Relaxed structures from a DFT study of these cases:
- trimethylaluminium adsorbed on a full inhibitor layer of acetic acid (bound by AcOH → C2H3O2* + ½ H2; 7.6 per nm²) on bare Ru(0001)
- the reaction [C2H3O2]* + AlMe3 → Me* + [C2H3O2]AlMe2* (AlMe3 = trimethylaluminium) at a full inhibitor layer of acetic acid (bound by AcOH → C2H3O2* + ½ H2; 7.6 per nm²) on bare Ru(0001)
- the reaction AlMe3 → C3H8Al* + H* (by C-H scission; AlMe3 = trimethylaluminium) at a full inhibitor layer of acetic acid (bound by AcOH → C2H3O2* + ½ H2; 7.6 per nm²) on bare Ru(0001)
- the reaction AlMe3 → AlMe2* + Me* (AlMe3 = trimethylaluminium) at a full inhibitor layer of acetic acid (bound by AcOH → C2H3O2* + ½ H2; 7.6 per nm²) on bare Ru(0001)
- trimethylaluminium adsorbed on a full inhibitor layer of acetic acid (bound by AcOH → C2H3O2* + ½ H2; 7.6 per nm²), less one molecule per cell, on bare Ru(0001)
- the reaction AlMe3 → AlMe2* + Me* (AlMe3 = trimethylaluminium) at a full inhibitor layer of acetic acid (bound by AcOH → C2H3O2* + ½ H2; 7.6 per nm²), less one molecule per cell, on bare Ru(0001)
- the reaction AlMe3 → C3H8Al* + H* (by C-H scission; AlMe3 = trimethylaluminium) at a full inhibitor layer of acetic acid (bound by AcOH → C2H3O2* + ½ H2; 7.6 per nm²), less one molecule per cell, on bare Ru(0001)
- the reaction [C2H3O2]* + AlMe3 → Me* + [C2H3O2]AlMe2* (AlMe3 = trimethylaluminium) at a full inhibitor layer of acetic acid (bound by AcOH → C2H3O2* + ½ H2; 7.6 per nm²), less one molecule per cell, on bare Ru(0001)

They can include metastable forms and reference structures, such as a clean host or a free molecule. Learned potentials proposed many of the starting structures, and made any amorphous part.

A slab (AlC27H45O24Ru100), relaxed in r2SCAN+rVV10 with the first 50 atoms held:
197
Lattice="13.485 0 0 -6.7425 11.6784 0 0 0 27.5" pbc="T T F"
Ru 0 1.557 6
Ru 2.697 1.557 6
Ru 5.394 1.557 6
Ru 8.091 1.557 6
Ru 10.788 1.557 6
Ru -1.349 3.893 6
Ru 1.348 3.893 6
Ru 4.045 3.893 6
Ru 6.742 3.893 6
Ru 9.439 3.893 6
Ru -2.697 6.229 6
Ru 0 6.229 6
Ru 2.697 6.229 6
Ru 5.394 6.229 6
Ru 8.091 6.229 6
Ru -4.046 8.564 6
Ru -1.349 8.564 6
Ru 1.348 8.564 6
Ru 4.045 8.564 6
Ru 6.742 8.564 6
Ru -5.394 10.9 6
Ru -2.697 10.9 6
Ru 0 10.9 6
Ru 2.697 10.9 6
Ru 5.394 10.9 6
Ru 1.348 0.779 8.126
Ru 4.045 0.779 8.126
Ru 6.742 0.779 8.126
Ru 9.439 0.779 8.126
Ru 12.136 0.779 8.126
Ru 0 3.114 8.126
Ru 2.697 3.114 8.126
Ru 5.394 3.114 8.126
Ru 8.091 3.114 8.126
Ru 10.788 3.114 8.126
Ru -1.349 5.45 8.126
Ru 1.348 5.45 8.126
Ru 4.045 5.45 8.126
Ru 6.742 5.45 8.126
Ru 9.439 5.45 8.126
Ru -2.697 7.786 8.126
Ru 0 7.786 8.126
Ru 2.697 7.786 8.126
Ru 5.394 7.786 8.126
Ru 8.091 7.786 8.126
Ru -4.046 10.121 8.126
Ru -1.349 10.121 8.126
Ru 1.348 10.121 8.126
Ru 4.045 10.121 8.126
Ru 6.742 10.121 8.126
Ru 4.049 3.887 10.237
Ru 6.746 3.893 10.241
Ru 9.445 3.89 10.249
Ru -2.695 6.229 10.245
Ru 2.694 6.228 10.246
Ru 8.091 6.235 10.246
Ru 8.102 1.547 10.26
Ru 0.001 1.564 10.256
Ru 2.698 1.551 10.258
Ru 5.397 1.556 10.253
Ru 10.789 1.557 10.26
Ru -1.349 3.894 10.256
Ru 1.348 3.898 10.252
Ru -0.002 6.233 10.253
Ru 5.395 6.226 10.252
Ru -4.047 8.565 10.254
Ru -1.351 8.57 10.253
Ru 1.348 8.568 10.251
Ru 4.055 8.564 10.26
Ru 6.736 8.564 10.264
Ru -5.404 10.897 10.259
Ru -2.698 10.905 10.262
Ru -0.006 10.903 10.257
Ru 2.697 10.904 10.258
Ru 5.396 10.903 10.254
Ru 1.346 0.758 12.287
Ru 4.08 0.814 12.314
Ru 6.766 0.762 12.293
Ru 9.49 0.793 12.33
Ru 12.149 0.785 12.29
Ru 0.037 3.126 12.295
Ru 2.677 3.127 12.284
Ru 5.404 3.105 12.273
Ru 8.095 3.095 12.258
Ru 10.796 3.143 12.295
Ru -1.367 5.441 12.291
Ru 4.047 5.439 12.265
Ru 6.773 5.42 12.282
Ru 1.339 5.491 12.295
Ru 9.412 5.461 12.279
Ru 5.386 7.724 12.316
Ru -2.697 7.798 12.286
Ru 0.009 7.777 12.287
Ru 2.705 7.816 12.292
Ru 8.082 7.805 12.292
Ru -1.376 10.098 12.306
Ru 1.323 10.146 12.293
Ru 4.042 10.102 12.281
Ru 6.725 10.085 12.311
Ru -4.065 10.161 12.302
H 12.181 1.442 14.16
O 1.392 0.627 14.34
O 6.868 0.585 14.344
O 5.409 2.96 14.305
O 2.502 3.196 14.336
O 10.88 3.352 14.35
O 7.003 5.21 14.34
O -1.502 5.301 14.349
O 4.119 5.47 14.29
O 9.222 5.458 14.339
O 0.087 7.62 14.335
O 7.981 7.937 14.347
O -2.669 7.952 14.324
O 3.95 9.953 14.31
O 1.186 10.298 14.348
O 9.593 0.897 14.404
O 4.226 1.056 14.399
O 0.264 3.149 14.357
O 1.28 5.726 14.359
O 5.314 7.359 14.422
O 2.761 8.064 14.373
O 6.714 9.785 14.387
O -1.519 9.878 14.365
O -4.13 10.434 14.388
C 4.847 2.018 14.931
C 1.391 3.186 14.93
C -2.072 4.342 14.934
C 8.118 5.291 14.927
C 4.725 6.364 14.934
C 0.705 6.695 14.926
C 7.316 8.822 14.947
C -2.119 8.916 14.923
C 3.336 9.041 14.929
C 0.604 11.254 14.933
C -4.692 11.414 14.948
H 5.462 11.445 14.925
C 11.917 0.811 15.04
C 10.455 0.913 15.325
H 12.51 1.259 15.836
C 4.964 2.107 16.423
C 1.394 3.241 16.425
C -2.094 4.345 16.427
C 8.149 5.105 16.411
C 4.689 6.173 16.422
C 0.724 6.749 16.424
C 7.281 8.725 16.442
C -2.179 8.877 16.419
C 3.357 9.163 16.415
C 0.467 11.198 16.419
C -4.636 11.549 16.437
O 10.068 0.973 16.531
H 8.409 4.064 16.623
H 5.137 5.204 16.64
H 2.469 0.865 16.681
H 6.02 2.198 16.682
H 0.963 4.19 16.737
H 3.648 6.123 16.737
H 7.08 7.696 16.727
H -3.129 8.448 16.731
H 4.395 9.134 16.748
H 2.971 10.139 16.701
H -0.549 11.469 16.69
H 0.775 2.446 16.84
H 4.466 3.017 16.757
H 2.404 3.172 16.817
H 10.642 3.658 16.809
H -1.122 4.013 16.789
H -2.278 5.354 16.795
H -0.166 6.246 16.805
H 1.602 6.243 16.819
H 0.707 7.783 16.758
H -1.386 8.222 16.779
H 8.263 8.982 16.837
H -2.033 9.864 16.849
H 0.699 10.202 16.789
H -5.644 11.466 16.846
H 7.894 0.242 16.866
H 4.534 1.245 16.926
H 7.18 5.306 16.855
H 8.913 5.738 16.858
H 2.796 8.379 16.911
H 6.541 9.398 16.871
H -3.991 10.801 16.887
H 5.196 6.96 16.97
H 12.994 0.704 18.102
Al 10.417 1.081 18.37
H -0.786 2.42 18.401
H 8.199 2.45 18.496
C 12.358 1.411 18.65
H 9.538 3.56 18.775
H 2.146 10.651 18.902
C 9.193 2.536 18.953
H 3.849 10.206 19.007
C 3.139 11.023 19.175
H 12.596 1.263 19.71
H 9.032 2.457 20.035
H 3.112 11.178 20.261

A slab (AlC27H45O24Ru100), relaxed in r2SCAN+rVV10 with the first 50 atoms held:
197
Lattice="13.485 0 0 -6.7425 11.6784 0 0 0 27.5" pbc="T T F"
Ru 0 1.557 6
Ru 2.697 1.557 6
Ru 5.394 1.557 6
Ru 8.091 1.557 6
Ru 10.788 1.557 6
Ru -1.349 3.893 6
Ru 1.348 3.893 6
Ru 4.045 3.893 6
Ru 6.742 3.893 6
Ru 9.439 3.893 6
Ru -2.697 6.229 6
Ru 0 6.229 6
Ru 2.697 6.229 6
Ru 5.394 6.229 6
Ru 8.091 6.229 6
Ru -4.046 8.564 6
Ru -1.349 8.564 6
Ru 1.348 8.564 6
Ru 4.045 8.564 6
Ru 6.742 8.564 6
Ru -5.394 10.9 6
Ru -2.697 10.9 6
Ru 0 10.9 6
Ru 2.697 10.9 6
Ru 5.394 10.9 6
Ru 1.348 0.779 8.126
Ru 4.045 0.779 8.126
Ru 6.742 0.779 8.126
Ru 9.439 0.779 8.126
Ru 12.136 0.779 8.126
Ru 0 3.114 8.126
Ru 2.697 3.114 8.126
Ru 5.394 3.114 8.126
Ru 8.091 3.114 8.126
Ru 10.788 3.114 8.126
Ru -1.349 5.45 8.126
Ru 1.348 5.45 8.126
Ru 4.045 5.45 8.126
Ru 6.742 5.45 8.126
Ru 9.439 5.45 8.126
Ru -2.697 7.786 8.126
Ru 0 7.786 8.126
Ru 2.697 7.786 8.126
Ru 5.394 7.786 8.126
Ru 8.091 7.786 8.126
Ru -4.046 10.121 8.126
Ru -1.349 10.121 8.126
Ru 1.348 10.121 8.126
Ru 4.045 10.121 8.126
Ru 6.742 10.121 8.126
Ru 4.049 3.889 10.243
Ru -2.704 6.227 10.248
Ru -0.005 6.23 10.25
Ru 2.687 6.226 10.239
Ru 5.389 6.225 10.246
Ru 8.092 6.22 10.249
Ru -4.044 8.56 10.249
Ru 1.351 8.566 10.249
Ru 4.045 8.572 10.242
Ru 6.746 8.568 10.248
Ru 2.7 1.549 10.257
Ru 0.002 1.563 10.258
Ru 5.399 1.556 10.257
Ru 8.096 1.552 10.261
Ru 10.788 1.557 10.265
Ru -1.347 3.892 10.255
Ru 1.35 3.895 10.251
Ru 6.748 3.894 10.255
Ru 9.444 3.886 10.262
Ru -1.35 8.567 10.253
Ru -5.404 10.896 10.259
Ru -2.697 10.9 10.26
Ru -0.006 10.899 10.256
Ru 2.697 10.909 10.255
Ru 5.401 10.906 10.251
Ru 5.392 7.784 12.234
Ru 1.352 0.749 12.29
Ru 6.769 0.747 12.298
Ru 4.077 0.798 12.306
Ru 9.491 0.798 12.336
Ru 12.155 0.78 12.291
Ru 0.045 3.12 12.296
Ru 2.681 3.121 12.283
Ru 5.395 3.095 12.286
Ru 8.094 3.124 12.292
Ru 10.822 3.14 12.303
Ru -1.371 5.445 12.284
Ru 4.037 5.445 12.264
Ru 9.394 5.437 12.308
Ru 1.336 5.486 12.289
Ru 6.681 5.473 12.303
Ru -2.696 7.792 12.289
Ru 0.022 7.775 12.285
Ru 2.737 7.804 12.284
Ru 8.085 7.783 12.271
Ru -4.067 10.147 12.297
Ru -1.374 10.09 12.305
Ru 1.336 10.136 12.285
Ru 4.042 10.112 12.27
Ru 6.728 10.07 12.31
H 12.208 1.419 14.185
O 6.884 0.524 14.34
O 1.388 0.574 14.35
O 5.342 2.921 14.332
O 2.524 3.159 14.342
O 8.107 3.295 14.322
O -1.455 5.328 14.337
O 4.103 5.467 14.301
O 1.305 5.706 14.347
O 0.173 7.637 14.336
O 7.994 7.833 14.311
O -2.638 7.928 14.331
O 3.99 9.949 14.306
O 1.241 10.254 14.335
O 9.627 0.868 14.418
O 4.223 0.979 14.382
O 0.288 3.126 14.365
O 11.002 3.341 14.367
O 9.131 5.293 14.368
O 6.333 5.636 14.404
O 2.997 7.953 14.377
O 6.654 9.627 14.407
O -1.503 9.863 14.361
O -4.164 10.36 14.377
C 4.833 1.936 14.936
C 1.414 3.133 14.937
C -1.937 4.331 14.937
C 8.547 4.316 14.922
C 5.188 5.547 14.934
C 0.79 6.704 14.92
C 7.321 8.686 14.941
C -2.079 8.889 14.926
C 3.499 8.971 14.931
C 0.657 11.208 14.925
H 5.461 11.416 14.921
C -4.731 11.33 14.95
C 11.94 0.784 15.059
C 10.478 0.92 15.343
H 12.554 1.2 15.855
C 5.002 1.935 16.425
C 1.434 3.144 16.435
C -1.868 4.33 16.427
C 8.385 4.307 16.408
C 5.045 5.618 16.427
C 0.904 6.796 16.412
C 7.305 8.52 16.431
C -2.076 8.852 16.423
C 3.595 9.052 16.421
C 0.568 11.159 16.411
C -4.713 11.405 16.442
O 10.086 1.055 16.548
H 6.066 2.024 16.642
H 7.381 3.96 16.643
H 2.565 0.625 16.739
H -0.832 4.453 16.734
H 4.266 4.927 16.743
H 4.702 6.621 16.688
H 6.779 7.594 16.668
H 0.955 7.841 16.711
H 4.649 9.039 16.705
H -0.474 11.248 16.707
H 7.869 0.317 16.83
H 0.61 2.562 16.844
H 2.381 2.768 16.81
H 11.228 3.407 16.845
H 9.074 3.577 16.835
H 1.325 4.176 16.77
H -2.434 5.177 16.817
H 8.57 5.289 16.837
H 1.791 6.267 16.756
H -2.801 8.127 16.786
H 8.329 8.395 16.781
H -1.082 8.559 16.76
H -2.277 9.841 16.828
H 3.202 10.011 16.756
H 0.978 10.231 16.797
H -5.73 11.501 16.821
H 4.613 1.027 16.876
H 4.504 2.804 16.854
H 5.976 5.415 16.946
H 0.018 6.357 16.872
H 3.073 8.241 16.916
H 6.835 9.356 16.94
H -4.238 10.536 16.884
H 5.791 11.02 17.662
H -0.307 0.891 18.211
C 12.4 0.142 18.398
Al 10.555 0.88 18.365
H 2.453 10.297 18.81
H 9.467 3.203 19.01
H 11.221 3.358 19.066
H 8.204 0.026 19.169
C 10.394 2.661 19.228
C 2.488 11.324 19.185
H 5.881 11.386 19.379
H 2.76 11.245 20.245
H 10.372 2.469 20.308

A slab (AlC27H45O24Ru100), relaxed in r2SCAN+rVV10 with the first 50 atoms held:
197
Lattice="13.485 0 0 -6.7425 11.6784 0 0 0 27.5" pbc="T T F"
Ru 0 1.557 6
Ru 2.697 1.557 6
Ru 5.394 1.557 6
Ru 8.091 1.557 6
Ru 10.788 1.557 6
Ru -1.349 3.893 6
Ru 1.348 3.893 6
Ru 4.045 3.893 6
Ru 6.742 3.893 6
Ru 9.439 3.893 6
Ru -2.697 6.229 6
Ru 0 6.229 6
Ru 2.697 6.229 6
Ru 5.394 6.229 6
Ru 8.091 6.229 6
Ru -4.046 8.564 6
Ru -1.349 8.564 6
Ru 1.348 8.564 6
Ru 4.045 8.564 6
Ru 6.742 8.564 6
Ru -5.394 10.9 6
Ru -2.697 10.9 6
Ru 0 10.9 6
Ru 2.697 10.9 6
Ru 5.394 10.9 6
Ru 1.348 0.779 8.126
Ru 4.045 0.779 8.126
Ru 6.742 0.779 8.126
Ru 9.439 0.779 8.126
Ru 12.136 0.779 8.126
Ru 0 3.114 8.126
Ru 2.697 3.114 8.126
Ru 5.394 3.114 8.126
Ru 8.091 3.114 8.126
Ru 10.788 3.114 8.126
Ru -1.349 5.45 8.126
Ru 1.348 5.45 8.126
Ru 4.045 5.45 8.126
Ru 6.742 5.45 8.126
Ru 9.439 5.45 8.126
Ru -2.697 7.786 8.126
Ru 0 7.786 8.126
Ru 2.697 7.786 8.126
Ru 5.394 7.786 8.126
Ru 8.091 7.786 8.126
Ru -4.046 10.121 8.126
Ru -1.349 10.121 8.126
Ru 1.348 10.121 8.126
Ru 4.045 10.121 8.126
Ru 6.742 10.121 8.126
Ru 8.085 1.55 10.224
Ru 10.807 1.553 10.247
Ru 4.043 3.89 10.237
Ru 6.733 3.903 10.216
Ru 9.445 3.9 10.23
Ru 8.095 6.229 10.249
Ru -0.001 10.901 10.249
Ru 2.702 10.884 10.234
Ru -0.002 1.563 10.27
Ru 2.695 1.552 10.262
Ru 5.398 1.56 10.251
Ru -1.343 3.9 10.264
Ru 1.344 3.897 10.258
Ru -2.684 6.228 10.271
Ru -0.013 6.225 10.28
Ru 2.691 6.232 10.254
Ru 5.395 6.229 10.253
Ru -4.036 8.559 10.259
Ru -1.349 8.564 10.263
Ru 1.346 8.559 10.259
Ru 4.058 8.564 10.264
Ru 6.739 8.564 10.266
Ru -5.403 10.898 10.264
Ru -2.697 10.906 10.256
Ru 5.401 10.91 10.262
Ru 9.442 0.813 12.239
Ru 8.127 3.069 12.233
Ru 1.355 0.754 12.304
Ru 4.086 0.823 12.307
Ru 6.765 0.766 12.288
Ru 12.134 0.788 12.33
Ru 0.023 3.117 12.314
Ru 2.675 3.125 12.288
Ru 5.411 3.116 12.267
Ru 10.738 3.099 12.266
Ru 4.049 5.443 12.267
Ru 6.783 5.417 12.286
Ru 1.34 5.49 12.301
Ru 9.429 5.452 12.285
Ru 5.398 7.726 12.321
Ru -2.68 7.805 12.324
Ru 0.012 7.778 12.307
Ru 2.72 7.835 12.309
Ru 8.094 7.802 12.285
Ru -1.357 10.112 12.289
Ru 4.049 10.125 12.278
Ru 6.731 10.083 12.315
Ru -4.049 10.155 12.29
Ru 1.336 10.151 12.287
Ru -1.376 5.405 12.369
C 9.319 2.333 13.921
H 9.407 1.297 14.317
H 10.204 2.864 14.331
O 5.427 3.005 14.304
O 2.491 3.215 14.345
O 9.27 5.441 14.336
O 4.118 5.483 14.294
O 8.027 7.933 14.337
O -1.43 9.958 14.333
O 3.994 10.064 14.315
O 1.507 0.625 14.376
O 6.934 0.636 14.372
O 11.993 0.809 14.418
O 4.27 1.088 14.396
H 8.429 2.761 14.426
O 0.248 3.127 14.372
O 7.038 5.266 14.357
O 1.316 5.743 14.361
O 5.338 7.356 14.447
O 0.154 7.656 14.377
O -2.592 8.034 14.404
O 2.838 8.15 14.414
O 6.755 9.779 14.397
O -4.062 10.403 14.357
O 1.269 10.358 14.354
O -1.51 5.292 14.538
C 4.853 2.072 14.929
C 1.373 3.246 14.928
C 8.154 5.398 14.926
C 4.752 6.354 14.943
C 0.816 6.746 14.941
C 7.368 8.821 14.942
C -2.021 9.02 14.941
C 3.42 9.135 14.945
C 0.72 11.324 14.948
C -4.54 11.417 14.937
C 11.805 0.735 15.631
C -1.906 4.867 15.631
O 11.149 3.673 15.845
H 6.764 11.252 16.014
O 10.697 1.095 16.209
C 4.881 2.215 16.424
C 1.391 3.473 16.411
C 8.213 5.478 16.415
C 4.77 6.087 16.423
C 1.069 6.854 16.415
C 7.347 8.691 16.439
C -1.986 9.106 16.441
C 3.54 9.253 16.438
C 0.777 11.327 16.444
C -4.253 11.536 16.405
C 12.88 0.267 16.549
H -3.182 11.454 16.525
H 2.104 4.265 16.632
H 5.306 5.15 16.566
H -1.533 6.742 16.578
H 2.141 6.793 16.562
H 8.46 0.118 16.741
H 5.815 2.689 16.722
H 4.057 2.871 16.71
H 8.692 6.417 16.68
H 6.897 7.735 16.684
H 4.565 8.986 16.699
H 3.392 10.293 16.722
H 2.152 0.807 16.798
H -0.017 1.14 16.832
H 0.398 3.736 16.765
H 8.83 4.664 16.783
C -1.878 5.756 16.84
H 3.753 5.914 16.769
H 0.708 7.801 16.807
H -1.109 8.569 16.799
H 8.371 8.668 16.81
H -1.873 10.138 16.755
H 0.76 10.307 16.823
H 6.706 0.235 16.864
H 4.765 1.266 16.938
H 1.719 2.577 16.937
H 7.234 5.412 16.875
H -2.873 8.658 16.884
H 6.792 9.489 16.92
H 0.614 6.03 16.954
H 5.222 6.878 17.011
H 2.853 8.612 16.977
H -4.719 10.729 16.965
H 8.004 2.593 17.09
Al 10.626 2.591 17.223
H -2.88 5.818 17.261
H 5.713 11.515 17.455
H -1.246 5.309 17.61
C 8.767 2.624 17.873
H 8.646 1.709 18.467
H -0.518 2.724 18.5
H 8.523 3.451 18.546
C 11.9 2.673 18.727
H 11.76 1.791 19.364
H -1.814 3.535 19.366

A slab (AlC27H45O24Ru100), relaxed in r2SCAN+rVV10 with the first 50 atoms held:
197
Lattice="13.485 0 0 -6.7425 11.6784 0 0 0 27.5" pbc="T T F"
Ru 0 1.557 6
Ru 2.697 1.557 6
Ru 5.394 1.557 6
Ru 8.091 1.557 6
Ru 10.788 1.557 6
Ru -1.349 3.893 6
Ru 1.348 3.893 6
Ru 4.045 3.893 6
Ru 6.742 3.893 6
Ru 9.439 3.893 6
Ru -2.697 6.229 6
Ru 0 6.229 6
Ru 2.697 6.229 6
Ru 5.394 6.229 6
Ru 8.091 6.229 6
Ru -4.046 8.564 6
Ru -1.349 8.564 6
Ru 1.348 8.564 6
Ru 4.045 8.564 6
Ru 6.742 8.564 6
Ru -5.394 10.9 6
Ru -2.697 10.9 6
Ru 0 10.9 6
Ru 2.697 10.9 6
Ru 5.394 10.9 6
Ru 1.348 0.779 8.126
Ru 4.045 0.779 8.126
Ru 6.742 0.779 8.126
Ru 9.439 0.779 8.126
Ru 12.136 0.779 8.126
Ru 0 3.114 8.126
Ru 2.697 3.114 8.126
Ru 5.394 3.114 8.126
Ru 8.091 3.114 8.126
Ru 10.788 3.114 8.126
Ru -1.349 5.45 8.126
Ru 1.348 5.45 8.126
Ru 4.045 5.45 8.126
Ru 6.742 5.45 8.126
Ru 9.439 5.45 8.126
Ru -2.697 7.786 8.126
Ru 0 7.786 8.126
Ru 2.697 7.786 8.126
Ru 5.394 7.786 8.126
Ru 8.091 7.786 8.126
Ru -4.046 10.121 8.126
Ru -1.349 10.121 8.126
Ru 1.348 10.121 8.126
Ru 4.045 10.121 8.126
Ru 6.742 10.121 8.126
Ru 8.087 1.549 10.237
Ru -1.349 3.897 10.237
Ru 4.044 3.887 10.243
Ru 6.738 3.902 10.234
Ru 9.444 3.894 10.236
Ru -2.69 6.23 10.239
Ru 2.697 6.227 10.249
Ru -4.044 8.564 10.249
Ru 2.705 10.887 10.244
Ru -0.01 1.564 10.265
Ru 2.694 1.554 10.264
Ru 5.398 1.559 10.257
Ru 10.804 1.554 10.252
Ru 1.349 3.895 10.253
Ru 0.001 6.231 10.252
Ru 5.399 6.226 10.26
Ru 8.094 6.228 10.25
Ru -1.349 8.574 10.252
Ru 1.347 8.563 10.251
Ru 4.058 8.567 10.267
Ru 6.736 8.565 10.267
Ru -5.409 10.897 10.264
Ru -2.698 10.906 10.261
Ru -0.004 10.902 10.254
Ru 5.395 10.91 10.275
Ru 1.341 0.759 12.297
Ru 4.08 0.821 12.313
Ru 6.765 0.762 12.296
Ru 9.454 0.817 12.259
Ru 12.133 0.8 12.344
Ru 0.006 3.138 12.291
Ru 2.662 3.124 12.302
Ru 5.407 3.112 12.281
Ru 8.13 3.071 12.252
Ru 10.745 3.111 12.281
Ru -1.362 5.44 12.263
Ru 4.053 5.439 12.273
Ru 6.803 5.417 12.31
Ru 9.456 5.448 12.277
Ru 1.334 5.487 12.293
Ru 5.394 7.721 12.324
Ru -2.689 7.795 12.281
Ru 0.002 7.768 12.286
Ru 2.708 7.822 12.293
Ru 8.094 7.802 12.286
Ru -1.371 10.101 12.308
Ru 1.329 10.148 12.288
Ru 4.038 10.116 12.309
Ru 6.726 10.079 12.325
Ru -4.063 10.163 12.297
C 9.387 2.343 13.99
O 5.41 2.979 14.318
O 0.184 3.205 14.321
O 9.385 5.412 14.324
O 4.141 5.466 14.304
O 0.04 7.576 14.344
O -2.642 7.944 14.315
O 8.034 7.919 14.331
O 1.414 0.624 14.358
O 6.913 0.603 14.375
O 12.024 0.934 14.419
O 4.238 1.068 14.396
H 9.449 1.305 14.388
H 8.453 2.766 14.418
H 10.237 2.891 14.446
O 2.428 3.2 14.364
O 7.149 5.249 14.393
O 1.24 5.696 14.358
O 5.339 7.353 14.427
O 2.762 8.058 14.362
O 6.745 9.751 14.402
O -1.498 9.874 14.365
O 3.921 9.979 14.369
O 1.212 10.308 14.354
O -4.106 10.43 14.368
C 4.838 2.039 14.937
C 1.295 3.244 14.924
C 8.286 5.322 14.943
C 4.769 6.349 14.943
C 0.651 6.648 14.944
C 7.361 8.79 14.946
C -2.095 8.908 14.925
C 3.311 9.037 14.945
C -4.635 11.424 14.941
C 0.631 11.255 14.95
C 11.944 1.125 15.644
H 5.66 10.769 16.002
O 11.654 2.263 16.162
C 4.898 2.138 16.432
C 1.231 3.334 16.415
C 8.391 5.236 16.434
C 4.8 6.137 16.427
C 0.611 6.648 16.436
C 7.35 8.664 16.441
C -2.175 8.858 16.412
C 3.275 9.068 16.443
C 0.52 11.181 16.439
C -4.463 11.571 16.421
H 2.538 0.924 16.639
H 5.203 5.141 16.608
C 5.415 11.652 16.577
H 5.897 2.455 16.731
H 4.191 2.907 16.749
H 0.37 3.929 16.712
H 8.814 4.263 16.696
H 7.42 7.617 16.716
H -3.214 8.709 16.703
H 1.081 2.335 16.823
H 2.15 3.754 16.819
H 9.098 5.988 16.786
H -0.293 6.135 16.78
H 1.476 6.132 16.845
H 3.778 6.152 16.807
H 0.554 7.667 16.811
H -1.651 7.981 16.789
H 2.634 8.287 16.838
H 4.287 8.933 16.825
H -5.26 9.167 16.85
H 2.927 10.041 16.778
H 0.624 10.155 16.778
H -3.689 10.909 16.794
H -0.439 11.585 16.751
H 8.038 0.12 16.898
H 4.64 1.201 16.916
H 7.422 5.343 16.914
H 5.393 6.884 16.945
H 6.464 9.117 16.878
H -1.776 9.756 16.873
H -5.403 11.353 16.926
H 4.504 11.497 17.158
H 12.933 0.227 17.3
H 8.776 2.138 17.254
O -2.065 4.448 17.809
Al 11.247 2.669 17.905
C 9.388 2.041 18.158
H 9.382 0.979 18.433
O -1.924 6.557 18.483
C -2.323 5.416 18.653
H 0.113 2.021 18.872
H 8.85 2.553 18.962
C -0.926 1.99 19.216
H 12.359 0.961 19.532
H 9.285 4.861 19.511
C 10.304 5.065 19.849
H -0.95 2.596 20.129
H 10.662 4.159 20.34
H -3.197 5.89 20.555
